Relaxed structures from a DFT study of atomic Si on the Rh(100) surface; 1.7 Si atoms/nm²

They can include metastable forms, forms that only their symmetry keeps from distorting, and reference structures, such as a clean host or a free molecule. Many lattices were held, and may come from another functional. Learned potentials proposed many of the starting structures, and made any amorphous part.

A slab (48 Rh and 1 Si atoms), relaxed in rev-vdW-DF2 with the first 16 atoms held:
49
Lattice="7.6136 0 0 0 7.6136 0 0 0 23" pbc="T T F"
Rh 1.903 0 5.5
Rh 5.71 0 5.5
Rh 0 1.903 5.5
Rh 3.807 1.903 5.5
Rh 1.903 3.807 5.5
Rh 5.71 3.807 5.5
Rh 0 5.71 5.5
Rh 3.807 5.71 5.5
Rh 0 0 7.403
Rh 3.807 0 7.403
Rh 1.903 1.903 7.403
Rh 5.71 1.903 7.403
Rh 0 3.807 7.403
Rh 3.807 3.807 7.403
Rh 1.903 5.71 7.403
Rh 5.71 5.71 7.403
Rh 0 1.903 9.297
Rh 3.807 1.903 9.298
Rh 1.901 3.809 9.295
Rh 5.712 3.809 9.295
Rh 0 5.71 9.294
Rh 3.807 5.71 9.297
Rh 1.901 7.611 9.295
Rh 5.712 7.611 9.295
Rh 0 0.003 11.211
Rh 3.807 0.011 11.221
Rh 1.915 1.903 11.221
Rh 5.699 1.903 11.221
Rh 0 3.804 11.211
Rh 3.807 3.796 11.221
Rh 1.906 5.71 11.211
Rh 5.707 5.71 11.211
Rh 1.903 0 13.123
Rh 5.71 0 13.123
Rh 0 1.903 13.082
Rh 1.903 3.807 13.123
Rh 5.71 3.807 13.123
Rh 0 5.71 13.112
Rh 3.807 5.71 13.082
Rh 3.807 1.903 13.157
Rh 0 3.821 14.94
Rh 1.889 5.71 14.94
Rh 5.724 5.71 14.94
Rh 0 7.599 14.94
Rh 1.838 1.904 15.007
Rh 5.775 1.903 15.007
Rh 3.807 3.872 15.007
Rh 3.807 7.549 15.007
Si 3.807 1.904 16.279

A slab (48 Rh and 1 Si atoms), relaxed in rev-vdW-DF2 with the first 16 atoms held:
49
Lattice="7.6136 0 0 0 7.6136 0 0 0 23" pbc="T T F"
Rh 1.903 0 5.5
Rh 5.71 0 5.5
Rh 0 1.903 5.5
Rh 3.807 1.903 5.5
Rh 1.903 3.807 5.5
Rh 5.71 3.807 5.5
Rh 0 5.71 5.5
Rh 3.807 5.71 5.5
Rh 0 0 7.403
Rh 3.807 0 7.403
Rh 1.903 1.903 7.403
Rh 5.71 1.903 7.403
Rh 0 3.807 7.403
Rh 3.807 3.807 7.403
Rh 1.903 5.71 7.403
Rh 5.71 5.71 7.403
Rh 1.91 0 9.302
Rh 5.71 0 9.298
Rh 0.002 1.907 9.3
Rh 3.804 1.912 9.295
Rh 1.906 3.807 9.298
Rh 5.705 3.807 9.3
Rh 0.002 5.706 9.3
Rh 3.804 5.701 9.295
Rh 0.002 0 11.219
Rh 3.815 0 11.183
Rh 1.899 1.907 11.22
Rh 5.715 1.888 11.214
Rh 3.81 3.807 11.231
Rh 7.609 3.807 11.194
Rh 1.899 5.706 11.22
Rh 5.715 5.725 11.214
Rh 1.944 0 13.102
Rh 5.713 0 13.122
Rh 3.803 1.904 13.111
Rh 1.886 3.807 13.133
Rh 5.725 3.807 13.103
Rh 3.803 5.709 13.111
Rh 7.605 1.886 13.153
Rh 7.605 5.728 13.152
Si 0.22 0 14.824
Rh 3.829 3.807 14.942
Rh 3.831 0 14.981
Rh 1.909 1.896 14.973
Rh 5.673 1.943 14.97
Rh 7.593 3.807 14.956
Rh 1.909 5.717 14.973
Rh 5.673 5.671 14.97
Rh 6.237 0 16.424

A slab (48 Rh and 1 Si atoms), relaxed in rev-vdW-DF2 with the first 16 atoms held:
49
Lattice="7.6136 0 0 0 7.6136 0 0 0 23" pbc="T T F"
Rh 1.903 0 5.5
Rh 5.71 0 5.5
Rh 0 1.903 5.5
Rh 3.807 1.903 5.5
Rh 1.903 3.807 5.5
Rh 5.71 3.807 5.5
Rh 0 5.71 5.5
Rh 3.807 5.71 5.5
Rh 0 0 7.403
Rh 3.807 0 7.403
Rh 1.903 1.903 7.403
Rh 5.71 1.903 7.403
Rh 0 3.807 7.403
Rh 3.807 3.807 7.403
Rh 1.903 5.71 7.403
Rh 5.71 5.71 7.403
Rh 0 1.903 9.244
Rh 3.807 5.71 9.244
Rh 3.806 1.903 9.296
Rh 1.891 3.819 9.305
Rh 5.722 3.818 9.305
Rh 0 5.71 9.32
Rh 1.891 7.601 9.305
Rh 5.722 7.601 9.305
Rh 1.835 1.903 11.196
Rh 5.779 1.903 11.196
Rh 3.807 3.875 11.196
Rh 3.807 7.545 11.197
Rh 0 0.007 11.255
Rh 0 3.8 11.256
Rh 1.911 5.71 11.255
Rh 5.703 5.71 11.256
Si 3.807 1.904 12.474
Rh 0.001 5.711 13.052
Rh 1.996 0.093 13.225
Rh 5.616 0.094 13.225
Rh 0 1.903 13.153
Rh 1.997 3.713 13.225
Rh 5.616 3.713 13.225
Rh 3.806 5.711 13.153
Rh 3.801 1.897 14.669
Rh 7.613 3.929 14.965
Rh 1.782 5.709 14.966
Rh 5.832 5.709 14.965
Rh 7.613 7.492 14.966
Rh 1.445 1.904 15.35
Rh 6.16 1.904 15.343
Rh 3.808 4.257 15.343
Rh 3.807 7.155 15.35
